Relaxed surfaces of In3TaTe4 (Pnma)

Miller indices refer to the conventional cell with roughly a = 9.9 Å, b = 11.4 Å, c = 10.2 Å. A slab's termination, or an adsorbate's site, needn't be the most stable one. Unless it was free, the lattice is the bulk crystal's, which may come from another functional.

A (100) slab (36 In, 12 Ta and 48 Te atoms), relaxed in r2SCAN+rVV10:
96
Lattice="10.361 0 0 0 11.3882 0 0 0 45.1532" pbc="T T F"
Te 6.593 2.847 8.141
Te 2.127 2.847 9.108
In 3.421 8.541 9.614
Ta 4.629 2.847 9.818
In 8.024 0.617 10.011
In 8.024 5.077 10.011
Te 0.971 6.519 9.991
Te 0.971 10.563 9.991
Te 5.063 0.747 11.335
Te 5.063 4.947 11.335
Ta 0.057 8.541 11.412
Te 7.815 8.541 11.415
In 1.99 1.204 11.872
In 1.99 4.49 11.872
Te 9.186 2.847 12.052
In 3.944 8.541 12.702
In 6.245 2.847 13.539
In 7.895 6.215 13.802
Te 1.052 8.541 13.783
In 7.895 10.868 13.802
Ta 0.749 2.847 14.041
Te 4.792 6.481 14.74
Te 4.792 10.601 14.74
Te 3.286 2.847 14.934
Te 10.319 0.787 15.525
Te 10.319 4.908 15.525
Te 8.202 8.541 15.965
Ta 5.564 8.541 16.146
In 2.794 0.585 16.935
In 2.794 5.109 16.935
Te 6.252 2.847 17.275
In 1.154 8.541 17.317
In 9.486 2.847 17.652
Te 4.264 8.541 18.383
In 7.31 6.259 18.575
In 7.31 10.823 18.575
Te 2.214 2.847 19.376
Te 0.138 6.456 19.429
Te 0.138 10.626 19.429
Ta 4.859 2.847 19.453
Te 5.503 0.768 20.87
Te 5.503 4.926 20.87
Te 7.266 8.541 20.948
Ta 9.874 8.541 20.883
In 2.198 0.557 21.664
In 2.198 5.138 21.664
Te 9.58 2.847 22.004
In 3.899 8.541 22.096
In 6.462 2.847 23.057
Te 0.781 8.541 23.149
In 8.163 6.251 23.489
In 8.163 10.832 23.489
Te 3.095 2.847 24.205
Ta 0.487 2.847 24.27
Te 4.858 6.462 24.283
Te 4.858 10.62 24.283
Te 10.223 0.762 25.724
Te 10.223 4.932 25.724
Ta 5.502 8.541 25.7
Te 8.147 8.541 25.777
In 3.051 0.565 26.578
In 3.051 5.129 26.578
Te 6.097 2.847 26.77
In 0.875 8.541 27.501
In 9.207 2.847 27.836
Te 4.109 8.541 27.878
In 7.567 6.279 28.218
In 7.567 10.803 28.218
Ta 4.797 2.847 29.008
Te 2.159 2.847 29.188
Te 0.042 6.481 29.628
Te 0.042 10.602 29.628
Te 7.075 8.541 30.219
Te 5.569 0.787 30.413
Te 5.569 4.907 30.413
Ta 9.612 8.541 31.112
In 2.466 0.521 31.351
Te 9.309 2.847 31.37
In 2.466 5.174 31.351
In 4.116 8.541 31.614
In 6.417 2.847 32.451
Te 1.175 8.541 33.101
In 8.371 6.898 33.281
In 8.371 10.185 33.281
Te 2.546 2.847 33.739
Ta 10.304 2.847 33.742
Te 5.298 6.441 33.819
Te 5.298 10.641 33.819
In 2.337 6.311 35.142
In 2.337 10.771 35.142
Te 9.39 0.825 35.162
Te 9.39 4.869 35.162
Ta 5.732 8.541 35.335
In 6.94 2.847 35.539
Te 8.234 8.541 36.046
Te 3.768 8.541 37.012

A (001) slab (24 In, 8 Ta and 32 Te atoms), relaxed in r2SCAN+rVV10:
64
Lattice="9.704 0 0 0 11.3882 0 0 0 37.9647" pbc="T T F"
In 4.385 2.847 7.777
Te 0.204 2.847 7.911
Te 6.332 0.688 8.968
Te 6.332 5.006 8.968
Ta 7.799 2.847 9.323
Te 3.007 2.847 10.583
In 0.927 0.637 10.798
In 0.927 5.057 10.798
Te 8.452 2.847 11.864
In 5.742 0.959 11.982
In 5.742 4.735 11.982
In 0.631 8.541 12.697
Te 4.351 8.541 12.754
Ta 3.647 2.847 13.245
Te 8.004 6.409 13.349
Te 8.004 10.674 13.349
Te 2.074 0.815 13.893
Te 2.074 4.879 13.893
Ta 6.598 8.541 13.96
In 0.021 2.847 15.047
Te 5.582 2.847 15.086
Te 1.737 8.541 15.838
In 4.06 6.18 16.038
In 4.06 10.902 16.038
In 8.777 6.225 16.636
Te 6.531 8.541 16.594
In 8.777 10.857 16.636
In 4.414 2.847 18.006
Te 0.646 2.847 18.233
Ta 1.617 8.541 18.465
Te 6.666 0.772 18.803
Te 6.666 4.922 18.803
Te 3.038 6.466 19.162
Te 3.038 10.616 19.162
Ta 8.087 2.847 19.499
Te 9.058 8.541 19.732
In 5.29 8.541 19.958
In 0.927 0.531 21.329
In 0.927 5.163 21.329
Te 3.173 2.847 21.371
In 5.644 0.486 21.927
In 5.644 5.208 21.927
Te 7.967 2.847 22.126
Te 4.122 8.541 22.878
In 9.683 8.541 22.917
Ta 3.106 2.847 24.005
Te 7.63 6.509 24.071
Te 7.63 10.573 24.071
Te 1.7 0.715 24.616
Te 1.7 4.98 24.616
Ta 6.057 8.541 24.719
Te 5.353 2.847 25.211
In 9.073 2.847 25.268
In 3.962 6.653 25.983
In 3.962 10.429 25.983
Te 1.252 8.541 26.101
In 8.777 6.331 27.167
In 8.777 10.751 27.167
Te 6.697 8.541 27.381
Ta 1.905 8.541 28.642
Te 3.372 6.382 28.997
Te 3.372 10.7 28.997
Te 9.5 8.541 30.054
In 5.319 8.541 30.188

A (001) slab (36 In, 12 Ta and 48 Te atoms), relaxed in r2SCAN+rVV10:
96
Lattice="9.704 0 0 0 11.3882 0 0 0 48.3257" pbc="T T F"
In 4.406 2.847 7.738
Te 0.246 2.847 7.881
Te 6.36 0.69 8.906
Te 6.36 5.004 8.906
Ta 7.826 2.847 9.268
Te 3.044 2.847 10.559
In 0.955 0.641 10.791
In 0.955 5.053 10.791
Te 8.46 2.847 11.818
In 5.783 0.939 11.944
In 5.783 4.755 11.944
In 0.617 8.541 12.713
Te 4.384 8.541 12.812
Ta 3.671 2.847 13.215
Te 8.024 6.412 13.407
Te 8.024 10.67 13.407
Te 2.103 0.819 13.879
Te 2.103 4.875 13.879
Ta 6.621 8.541 14.038
In 0.019 2.847 14.986
Te 5.633 2.847 15.024
Te 1.763 8.541 15.842
In 4.1 6.189 16.023
In 4.1 10.893 16.023
In 8.832 6.231 16.685
Te 6.564 8.541 16.673
In 8.832 10.852 16.685
In 4.427 2.847 17.917
Te 0.639 2.847 18.144
Ta 1.677 8.541 18.472
Te 6.66 0.771 18.785
Te 6.66 4.923 18.785
Te 3.096 6.476 19.192
Te 3.096 10.607 19.192
Ta 8.095 2.847 19.444
Te 9.137 8.541 19.766
In 5.306 8.541 20.072
In 0.907 0.562 21.231
Te 3.195 2.847 21.19
In 0.907 5.132 21.231
In 5.733 0.574 21.934
In 5.733 5.12 21.934
Te 8.048 2.847 22.069
In 0.468 8.541 22.917
Te 4.301 8.541 23.199
Ta 3.165 2.847 23.816
Te 7.979 6.474 23.858
Te 7.979 10.609 23.858
Te 1.725 0.78 24.468
Te 1.725 4.914 24.468
Ta 6.539 8.541 24.51
Te 5.403 2.847 25.126
In 9.236 2.847 25.408
Te 1.656 8.541 26.256
In 3.971 6.268 26.391
In 3.971 10.815 26.391
In 8.797 6.256 27.094
Te 6.509 8.541 27.136
In 8.797 10.826 27.094
In 4.398 2.847 28.253
Te 0.567 2.847 28.56
Ta 1.609 8.541 28.881
Te 6.608 0.782 29.134
Te 6.608 4.913 29.134
Te 3.044 6.465 29.541
Te 3.044 10.617 29.541
Ta 8.027 2.847 29.854
Te 9.065 8.541 30.182
In 5.277 8.541 30.409
In 0.872 0.537 31.64
In 0.872 5.157 31.64
Te 3.14 2.847 31.652
In 5.604 0.495 32.303
In 5.604 5.199 32.303
Te 7.941 2.847 32.483
Te 4.071 8.541 33.302
In 9.685 8.541 33.34
Ta 3.084 2.847 34.288
Te 7.601 6.513 34.447
Te 7.601 10.569 34.447
Te 1.68 0.718 34.919
Te 1.68 4.976 34.919
Ta 6.034 8.541 35.11
Te 5.32 2.847 35.513
In 9.087 2.847 35.612
In 3.921 6.633 36.382
In 3.921 10.45 36.382
Te 1.244 8.541 36.508
In 8.749 6.336 37.535
In 8.749 10.747 37.535
Te 6.66 8.541 37.766
Ta 1.878 8.541 39.058
Te 3.344 6.384 39.42
Te 3.344 10.698 39.42
Te 9.458 8.541 40.445
In 5.298 8.541 40.588

A (212) slab (48 In, 16 Ta and 64 Te atoms), relaxed in r2SCAN+rVV10 with the first 80 atoms held:
128
Lattice="14.1957 0 0 6.6336 23.8522 0 0 0 32.0686" pbc="T T F"
In 12.166 3.437 11.974
Te 3.889 5.817 11.988
In 7.734 9.399 11.979
Ta 10.778 11.758 12.058
Te 12.253 13.905 12.112
In 19.817 23.572 12.42
In 16.022 15.214 12.457
Ta 4.303 11.585 12.615
Ta 15.598 5.599 12.69
In 3.878 1.97 12.849
In 6.717 17.464 12.885
Te 7.648 3.279 13.193
Ta 9.123 5.426 13.247
In 12.166 7.785 13.326
Te 16.012 11.367 13.318
In 7.734 13.746 13.331
Te 0.914 3.178 13.519
Te 8.862 23.167 13.723
In 16.022 19.561 13.808
Te 18.987 20.935 13.941
In 14.429 23.096 13.949
Te 9.694 17.051 14.213
Te 6.222 11.052 14.329
Te 12.253 20.834 14.267
Te 7.648 7.224 14.42
Te 13.679 17.006 14.358
Te 10.207 11.007 14.474
In 5.471 4.962 14.738
Te 15.109 7.123 14.746
In 3.878 8.497 14.879
Te 11.039 4.892 14.964
Te 12.354 1.029 15.168
In 12.166 14.312 15.356
Te 18.085 16.692 15.369
In 7.734 20.274 15.361
Ta 10.778 22.633 15.44
Te 5.619 0.927 15.494
In 9.389 2.236 15.838
In 13.184 10.594 15.802
Ta 18.499 22.46 15.997
Ta 15.598 16.473 16.072
In 3.878 12.845 16.23
In 14.279 4.487 16.267
Te 7.648 14.153 16.575
Ta 9.123 16.3 16.629
In 1.101 0.769 16.713
In 12.166 18.659 16.708
Te 16.012 22.241 16.699
Te 15.109 14.052 16.9
Te 16.424 10.189 17.105
In 9.389 6.583 17.19
Te 12.354 7.958 17.323
In 7.796 10.119 17.331
Te 3.06 4.074 17.595
Te 5.619 7.857 17.648
Te 7.045 4.029 17.74
Te 6.222 21.927 17.711
Te 7.648 18.099 17.802
Te 10.207 21.882 17.855
In 5.471 15.837 18.119
Te 15.109 17.998 18.127
Te 11.039 15.766 18.345
In 18.074 19.372 18.26
Te 12.354 11.903 18.55
In 5.533 1.334 18.738
In 15.296 7.296 18.742
Te 11.451 3.714 18.751
Ta 4.144 9.655 18.821
Te 5.619 11.802 18.875
In 9.389 13.111 19.22
In 13.184 21.469 19.183
Ta 11.865 9.482 19.379
Ta 8.964 3.496 19.453
In 14.279 15.361 19.649
In 18.074 23.719 19.612
Te 1.014 1.176 19.957
Ta 2.489 3.322 20.01
In 5.533 5.682 20.089
Te 9.378 9.264 20.081
In 15.296 11.643 20.094
Te 6.412 19.121 7.57
Te 16.658 19.152 7.563
In 4.774 16.669 8.564
Te 10.632 19.003 8.663
In 5.726 12.694 9.244
Ta 8.197 18.589 9.401
In 10.55 14.82 9.515
Te 14.368 16.198 9.734
In 18.85 20.566 9.706
Ta 15.779 18.389 9.837
Te 7.732 16.142 10.228
Te 8.825 12.231 10.353
Te 4.742 10.009 10.577
In 14.381 12.258 10.613
Te 13.665 5.999 10.967
Te 9.763 6.499 11.017
Te 12.348 9.995 10.955
Te 14.337 20.195 11.044
In 10.662 21.047 11.164
In 12.321 17.834 11.34
In 16.018 8.746 11.357
Te 7.685 20.128 11.447
Te 17.785 17.898 11.489
Te 4.793 14.02 11.833
Te 8.475 1.061 20.235
Te 12.215 18.805 20.621
Te 16.312 21.035 20.579
In 11.445 6.335 20.711
In 7.58 21.099 20.729
In 9.239 17.886 20.905
Te 5.563 18.738 21.025
Te 15.115 5.086 21.113
Te 3.504 8.582 21.052
Te 13.797 9.082 21.101
In 13.082 2.823 21.456
Te 8.525 5.072 21.492
Te 4.442 2.85 21.716
Te 12.169 22.791 21.841
Ta 18.318 20.544 22.232
Te 19.728 22.735 22.334
In 15.246 18.367 22.362
In 2.717 0.261 22.553
Ta 11.704 20.344 22.667
In 7.541 2.387 22.825
Te 9.269 19.93 23.406
In 15.127 22.264 23.504
Te 13.489 19.812 24.498
Te 17.438 19.781 24.506

A (123) slab (48 In, 16 Ta and 64 Te atoms), relaxed in r2SCAN+rVV10 with the first 72 atoms held:
128
Lattice="18.1992 0 0 3.2224 22.2706 0 0 0 30.8061" pbc="T T F"
Ta 5.334 11.917 12
Te 8.888 15.629 11.978
In 17.304 11.031 12.106
Te 5.506 17.903 12.266
Te 2.891 12.075 12.89
In 9.292 18.947 13.05
Te 18.805 6.094 13.1
Te 17.708 14.349 13.178
Ta 3.062 18.062 13.156
Te 10.663 0.899 13.297
Te 9.097 5.187 13.432
In 5.911 20.818 13.405
In 6.966 8.499 13.616
In 17.463 17.565 13.557
Te 0.302 1.88 13.665
In 14.531 20.103 13.667
Te 14.592 10.572 13.832
Ta 11.037 6.856 13.855
Te 10.125 9.296 13.909
In 6.284 15.154 13.858
In 15.138 7.116 14.123
Te 6.829 11.699 14.149
Te 11.297 12.975 14.073
Ta 10.385 15.415 14.126
In 6.891 2.167 14.314
Te 21.119 20.39 14.316
In 3.959 4.706 14.424
In 14.455 13.771 14.365
Te 12.325 17.083 14.549
In 15.511 1.453 14.576
Te 10.758 21.372 14.684
Ta 18.359 4.209 14.825
Te 3.714 7.921 14.803
In 12.13 3.323 14.931
Te 2.617 16.177 14.881
Te 18.531 10.195 15.091
Te 15.916 4.367 15.715
In 4.117 11.239 15.875
Te 16.853 20.656 15.925
Te 12.534 6.641 16.003
Ta 16.087 10.354 15.981
Te 8.711 15.462 16.123
In 18.935 13.11 16.23
Te 7.145 19.75 16.257
In 1.792 0.791 16.441
In 12.289 9.857 16.382
In 9.356 12.395 16.492
Te 16.55 16.443 16.49
Te 4.951 1.588 16.734
Te 9.418 2.864 16.657
In 1.11 7.446 16.683
Ta 9.085 21.419 16.68
Te 6.122 5.267 16.898
In 13.186 21.679 16.948
Te 1.655 3.991 16.975
Ta 5.211 7.707 16.952
Te 15.945 12.682 17.141
In 4.939 16.73 17.139
In 9.281 6.063 17.19
In 20.206 19.269 17.249
Te 7.15 9.375 17.374
In 13.559 16.016 17.401
Te 5.584 13.664 17.509
Te 16.739 0.213 17.628
Ta 16.407 18.772 17.65
Te 15.642 8.469 17.706
In 10.178 17.886 17.756
Te 13.356 2.487 17.916
Te 13.964 18.93 18.54
In 17.142 3.531 18.7
Ta 10.913 2.646 18.806
Te 10.582 21.204 18.828
Te 11.291 21.279 7.493
Te 10.659 17.077 8.175
In 17.406 17.409 8.782
In 14.195 20.32 8.757
Te 17.939 14.366 8.993
In 7.796 17.017 9.108
Te 11.021 1.172 9.166
Ta 10.515 19.507 9.157
In 4.261 16.809 9.644
Te 8.093 19.885 10.057
Te 5.694 13.918 10.427
Te 5.536 9.592 10.836
Te 14.094 13.192 10.816
In 8.503 0.591 10.854
In 12.309 16.137 10.85
Ta 16.25 14.574 10.983
Te 15.387 17.038 11.046
Te 19.779 18.122 10.992
In 20.194 14.731 11.232
Te 12.102 19.501 11.259
Te 16.634 20.721 11.338
Ta 12.41 0.864 11.352
In 12.17 9.743 11.648
In 19.373 22.166 11.564
Te 14.343 2.565 11.659
In 9.1 12.495 11.746
Te 12.756 6.765 11.894
In 2.681 9.176 11.863
In 13.566 5.387 18.943
Te 3.491 7.797 18.912
In 7.147 2.068 19.06
Te 1.904 11.998 19.148
In 4.077 4.82 19.158
In 18.296 14.667 19.242
Ta 3.837 13.699 19.455
Te 2.835 16.112 19.468
Te 7.368 17.332 19.547
In 17.475 22.102 19.574
Te 17.89 18.711 19.814
Te 4.083 19.795 19.76
Ta 3.22 22.26 19.823
Te 2.153 1.37 19.99
Te 10.712 4.97 19.97
In 7.745 13.972 19.952
In 7.161 20.697 19.956
Te 10.553 0.645 20.379
Te 11.377 16.948 20.749
In 15.209 20.024 21.162
Te 5.227 13.39 21.64
Ta 8.955 17.327 21.649
In 11.673 19.816 21.698
Te 16.508 0.197 21.813
In 5.274 16.513 22.049
In 20.263 19.424 22.024
Te 8.811 19.757 22.631
Te 8.178 15.554 23.313

A (012) slab (36 In, 12 Ta and 48 Te atoms), relaxed in r2SCAN+rVV10 with the first 66 atoms held:
96
Lattice="9.704 0 0 0 25.0223 0 0 0 33.5687" pbc="T T F"
In 3.982 10.766 11.969
In 4.402 14.618 12.181
Te 6.602 16.88 12.166
In 5.723 24.622 12.169
Te 0.571 14.736 12.442
Te 1.75 4.575 12.619
In 8.834 11.072 12.641
Te 1.668 8.655 12.825
Ta 3.186 2.415 12.859
Ta 8.038 15.279 13.636
Te 6.52 9.039 13.67
In 3.982 6.622 13.854
Te 6.602 13.119 13.876
Te 5.423 2.958 14.054
Te 1.75 0.814 14.33
In 9.254 3.077 14.314
In 0.87 18.094 14.327
In 8.834 6.928 14.526
In 0.45 21.946 14.539
Te 7.954 24.208 14.523
Te 4.281 22.064 14.799
Te 3.102 11.903 14.977
In 5.723 18.4 14.999
Ta 1.666 9.743 15.217
Te 3.184 15.983 15.183
Te 8.036 16.367 16.028
Ta 6.518 22.607 15.994
In 0.87 13.95 16.212
Te 7.954 20.447 16.234
Te 9.133 10.286 16.412
In 3.982 0.4 16.684
Te 3.102 8.142 16.688
In 5.302 10.405 16.672
In 4.402 4.252 16.897
Te 6.602 6.514 16.881
In 5.723 14.256 16.884
Te 0.571 4.37 17.157
Te 1.75 19.231 17.335
In 8.834 0.706 17.357
Te 1.668 23.311 17.541
Ta 3.186 17.071 17.575
Ta 8.038 4.913 18.352
Te 6.52 23.695 18.386
Te 6.602 2.753 18.592
In 3.982 21.278 18.57
Te 5.423 17.614 18.769
In 0.87 7.728 19.042
Te 1.75 15.47 19.045
In 9.254 17.733 19.029
Te 7.954 13.842 19.239
In 8.834 21.584 19.242
In 0.45 11.58 19.255
Te 4.281 11.698 19.515
Te 3.102 1.537 19.692
In 5.723 8.034 19.715
Te 3.184 5.617 19.899
Ta 1.666 24.399 19.933
Te 8.036 6.001 20.743
Ta 6.518 12.241 20.71
In 0.87 3.584 20.927
Te 7.954 10.081 20.95
Te 9.133 24.943 21.127
In 5.302 0.039 21.387
In 3.982 15.056 21.4
Te 3.102 22.799 21.403
In 5.723 3.89 21.6
In 4.382 0.42 7.492
Te 6.538 2.592 7.582
Te 0.432 0.14 7.906
Ta 7.837 0.738 8.881
Te 6.3 23.664 9.084
In 0.818 3.262 9.604
Te 7.972 9.696 9.8
In 0.421 7.479 9.919
Te 4.375 7.123 10.305
Te 3.184 1.359 10.435
In 5.638 4.029 10.433
Ta 6.602 8.007 11.246
In 0.813 24.412 11.161
Te 8.163 1.652 11.329
Te 8.036 5.838 11.493
Te 1.668 8.819 22.076
Te 1.541 13.004 22.239
Ta 3.102 6.649 22.322
In 8.891 15.267 22.408
In 4.066 10.627 23.136
Te 6.52 13.298 23.134
Te 5.329 7.533 23.264
In 9.283 7.177 23.649
Te 1.732 4.96 23.769
In 8.886 11.394 23.964
Te 3.404 16.015 24.484
Ta 1.867 13.918 24.688
Te 9.272 14.516 25.662
Te 3.166 12.064 25.987
In 5.322 14.236 26.077

A (112) slab (36 In, 12 Ta and 48 Te atoms), relaxed in r2SCAN+rVV10 with the first 56 atoms held:
96
Lattice="14.9619 0 0 2.3742 18.0436 0 0 0 31.6932" pbc="T T F"
Te 6.131 8.374 12.19
Ta 7.582 6.227 12.287
In 7.351 2.121 12.501
Te 1.727 7.374 12.874
Te 12.462 16.382 12.865
Te 9.753 13.327 13.015
Te 4.103 17.511 13.048
In 6.52 13.505 13.256
In 13.132 12.475 13.435
In 15.461 15.579 13.428
In 3.646 10.926 13.631
Ta 10.729 0.719 13.709
Ta 6.608 17.325 13.743
In 13.69 7.118 13.821
In 1.875 2.465 14.024
In 4.204 5.568 14.017
In 10.816 4.538 14.196
Te 13.233 0.532 14.404
Te 7.583 4.717 14.437
Te 4.874 1.662 14.587
Te 15.609 10.67 14.578
In 9.985 15.923 14.951
Ta 9.754 11.817 15.165
Te 11.205 9.67 15.262
Te 7.25 11.227 15.577
In 7.669 7.986 15.712
Te 9.278 1.359 15.761
Te 4.436 8.273 15.798
Te 14.352 4.688 15.933
Te 6.606 15.818 15.895
In 3.373 16.105 15.981
Te 3.792 12.864 16.116
Te 14.799 14.421 16.431
Ta 16.25 12.274 16.528
In 16.019 8.168 16.742
Te 3.794 4.385 17.106
Te 10.395 13.421 17.116
Te 1.085 1.33 17.256
Te 10.397 5.515 17.29
In 12.814 1.509 17.497
In 4.464 0.479 17.677
In 6.793 3.582 17.669
Ta 4.435 6.766 17.95
In 12.314 16.973 17.872
Ta 12.901 5.329 17.985
In 7.397 13.165 18.062
In 10.543 8.512 18.265
In 12.872 11.616 18.258
In 4.522 10.585 18.438
Te 6.939 6.579 18.645
Te 16.251 10.764 18.678
Te 13.542 7.709 18.828
Te 9.315 16.717 18.819
In 1.317 3.926 19.193
Ta 3.461 17.864 19.406
Te 4.911 15.717 19.503
Te 14.061 10.342 7.54
Te 1.15 7.11 8.761
In 12.992 7.553 8.975
Te 10.196 11.561 8.97
Ta 12.757 11.314 9.504
In 9.862 4.812 9.63
In 10.73 14.349 9.948
Te 13.651 13.626 10.326
Te 6.907 4.538 10.402
In 11.087 17.812 10.48
In 16.192 9.614 10.552
Te 2.534 3.561 10.939
Ta 1.088 5.71 10.961
In 14.615 2.129 11.407
Te 13.563 5.044 11.417
Te 10.647 2.22 11.559
Te 12.904 9.695 11.579
In 9.562 10.002 11.769
Te 8.2 16.727 11.814
Te 10.103 6.823 11.927
Te 15.901 17.268 19.766
Te 2.843 7.364 19.88
In 16.443 14.089 19.924
Te 12.983 3.827 20.134
Te 13.1 14.396 20.114
Te 10.067 1.003 20.277
In 9.015 3.918 20.287
Ta 7.58 0.337 20.732
Te 6.134 2.486 20.755
In 9.813 14.477 21.141
In 14.917 6.279 21.213
Te 1.761 1.509 21.291
Te 12.353 10.464 21.367
In 15.274 9.741 21.746
In 13.768 1.235 22.064
Ta 13.247 12.777 22.189
Te 15.808 12.53 22.724
In 13.012 16.538 22.718
Te 9.892 16.981 22.933
Te 11.944 13.749 24.153

A (112) slab (60 In, 20 Ta and 80 Te atoms), relaxed in r2SCAN+rVV10 with the first 56 atoms held:
160
Lattice="14.9619 0 0 2.3742 18.0436 0 0 0 40.1758" pbc="T T F"
Te 14.799 14.421 16.431
Ta 16.25 12.274 16.528
In 16.019 8.168 16.742
Te 3.794 4.385 17.106
Te 10.395 13.421 17.116
Te 1.085 1.33 17.256
Te 10.397 5.515 17.29
In 12.814 1.509 17.497
In 4.464 0.479 17.677
In 6.793 3.582 17.669
Ta 4.435 6.766 17.95
In 12.314 16.973 17.872
Ta 12.901 5.329 17.985
In 7.397 13.165 18.062
In 10.543 8.512 18.265
In 12.872 11.616 18.258
In 4.522 10.585 18.438
Te 6.939 6.579 18.645
Te 16.251 10.764 18.678
Te 13.542 7.709 18.828
Te 9.315 16.717 18.819
In 1.317 3.926 19.193
Ta 3.461 17.864 19.406
Te 4.911 15.717 19.503
Te 15.918 17.274 19.818
Te 2.984 7.406 20.002
In 16.337 14.033 19.953
Te 13.104 14.32 20.039
Te 12.9 3.821 20.137
In 9.667 4.108 20.222
Te 8.058 10.735 20.174
Te 10.086 0.867 20.358
Te 6.131 2.425 20.673
Ta 7.582 0.277 20.769
In 9.725 14.215 20.983
Te 12.462 10.433 21.347
Te 1.727 1.424 21.357
Te 9.753 7.378 21.498
Te 4.103 11.562 21.531
In 6.52 7.556 21.738
In 13.132 6.526 21.918
In 15.461 9.63 21.911
In 3.646 4.977 22.113
Ta 6.608 11.376 22.226
Ta 13.103 12.813 22.191
In 13.69 1.168 22.304
In 4.25 14.559 22.506
In 6.578 17.663 22.499
In 13.19 16.632 22.679
Te 15.607 12.627 22.886
Te 9.957 16.811 22.919
Te 0.647 4.72 23.06
Te 7.248 13.756 23.07
In 9.985 9.973 23.434
Ta 9.754 5.867 23.648
Te 11.205 3.72 23.744
Te 13.378 10.137 7.479
Te 0.947 7.02 8.821
In 12.805 7.467 9.149
Te 9.666 10.791 9.614
Ta 12.311 11.011 9.626
In 10.236 5.09 9.832
In 9.861 13.83 9.964
Te 7.071 5.261 10.126
Te 12.92 13.493 10.119
In 11.341 17.261 10.51
In 1.335 9.436 10.687
Te 2.594 3.553 10.937
Ta 0.975 5.579 11.004
In 14.806 1.923 11.181
Te 9.927 2.056 11.482
Te 13.529 4.731 11.57
Te 13.2 9.591 11.646
Te 8.331 17.044 11.748
In 6.706 2.641 11.945
Ta 7.698 6.55 12.28
Te 10.283 6.98 12.307
Te 6.532 8.862 12.371
In 9.476 10.004 12.564
Te 1.612 7.236 12.921
Te 4.201 17.542 12.954
Te 12.656 16.349 13.135
Te 9.745 13.559 13.181
In 13.103 12.435 13.292
In 6.678 13.341 13.48
Ta 10.658 0.84 13.697
In 15.72 15.916 13.676
Ta 6.694 17.401 13.703
In 3.668 10.833 13.812
In 13.537 6.954 13.923
In 1.944 2.427 14.11
In 4.078 5.456 14.089
Te 13.214 0.948 14.233
Te 7.369 4.789 14.237
In 10.533 4.229 14.306
Te 15.634 10.648 14.59
Te 4.88 1.682 14.704
Ta 9.891 11.743 15.135
In 10.038 16.056 15.097
Te 11.673 9.861 15.591
In 7.67 7.908 15.667
Te 4.479 8.217 15.742
Te 7.37 11.182 15.669
Te 9.198 1.343 15.791
Te 6.663 15.769 15.79
In 3.504 16.203 15.863
Te 14.502 4.722 16.041
Te 3.801 12.881 16.162
Te 7.241 5.261 24.014
Te 11.503 13.419 24.135
In 7.539 1.939 24.312
Te 4.379 2.372 24.386
Te 6.563 9.924 24.434
Te 16.806 16.798 24.384
Te 3.672 6.959 24.507
In 3.372 10.233 24.509
Te 14.331 8.28 24.585
Ta 1.151 6.398 25.041
In 1.005 2.085 25.079
Te 6.162 16.459 25.472
Te 10.37 7.493 25.586
Te 3.674 13.352 25.939
In 15.471 13.912 25.87
Te 12.79 17.194 25.943
In 6.964 12.685 26.086
In 9.098 15.715 26.066
In 12.467 11.187 26.253
In 7.374 7.308 26.364
Ta 4.348 0.741 26.473
In 10.284 2.226 26.5
Ta 15.346 17.302 26.479
In 4.364 4.8 26.696
In 12.901 5.707 26.884
Te 13.348 1.793 27.041
Te 1.297 4.582 26.995
Te 6.841 0.599 27.221
Te 9.43 10.905 27.254
In 1.566 8.138 27.611
Te 4.511 9.28 27.805
Te 15.722 11.162 27.869
Ta 3.344 11.591 27.896
In 4.337 15.5 28.23
Te 2.712 1.097 28.428
Te 12.804 8.55 28.53
Te 12.475 13.411 28.606
Te 16.077 16.085 28.694
In 11.198 16.218 28.995
Ta 10.068 12.562 29.171
Te 8.448 14.588 29.239
In 9.708 8.706 29.489
In 14.663 0.88 29.666
Te 3.971 12.88 30.05
Te 13.084 4.648 30.057
In 1.181 4.312 30.212
In 15.769 13.051 30.344
Ta 13.693 7.131 30.55
Te 1.376 7.35 30.561
In 13.199 10.674 31.027
Te 10.095 11.121 31.355
Te 12.627 8.005 32.697

A (101) slab (24 In, 8 Ta and 32 Te atoms), relaxed in r2SCAN+rVV10 with the first 32 atoms held:
64
Lattice="11.3882 0 0 0 14.1957 0 0 0 31.1089" pbc="T T F"
Te 8.541 11.968 12.249
In 8.541 6.4 12.486
Te 6.475 1.842 13.12
Te 10.607 1.842 13.12
In 2.847 14.112 13.142
In 0.571 4.807 13.401
In 5.123 4.807 13.401
Te 6.475 8.576 13.46
Te 10.607 8.576 13.46
Ta 8.541 10.051 14.047
Te 2.847 11.135 14.533
Ta 8.541 2.331 14.63
Te 2.847 7.151 14.684
In 6.265 13.095 14.672
In 10.818 13.095 14.672
Te 8.541 4.817 15.366
Te 2.847 2.745 15.743
Te 8.541 0.411 16.425
In 0.571 8.663 16.437
In 5.123 8.663 16.437
Ta 2.847 5.232 16.479
Te 8.541 10.623 16.576
Ta 2.847 11.706 17.062
Te 0.781 13.182 17.649
Te 4.913 13.182 17.649
In 6.265 2.755 17.708
In 10.818 2.755 17.708
Te 0.781 5.72 17.989
Te 4.913 5.72 17.989
In 8.541 7.645 17.967
In 2.847 1.162 18.623
Te 2.847 9.79 18.86
Te 2.847 0.247 7.538
Te 2.847 4.2 7.543
Te 2.847 10.224 8.723
In 0.806 1.954 9.185
In 4.888 1.954 9.185
Ta 2.847 12.689 9.47
Ta 2.847 5.058 9.947
Te 0.738 6.475 10.543
Te 4.956 6.475 10.543
In 5.841 10.204 10.589
In 11.242 10.204 10.589
In 8.541 0.86 11.043
Te 0.764 13.185 10.972
Te 4.93 13.185 10.972
In 2.847 8.457 11.605
Te 2.847 3.055 11.67
Te 8.541 4.507 19.439
In 8.541 13.301 19.504
In 2.847 6.702 20.065
Te 6.458 8.573 20.137
Te 10.624 8.573 20.137
In 0.146 11.554 20.52
In 5.548 11.554 20.52
Te 6.432 1.087 20.566
Te 10.65 1.087 20.566
Ta 8.541 2.504 21.162
Ta 8.541 9.069 21.639
In 6.5 5.609 21.924
In 10.582 5.609 21.924
Te 8.541 11.534 22.386
Te 8.541 3.363 23.566
Te 8.541 7.315 23.571
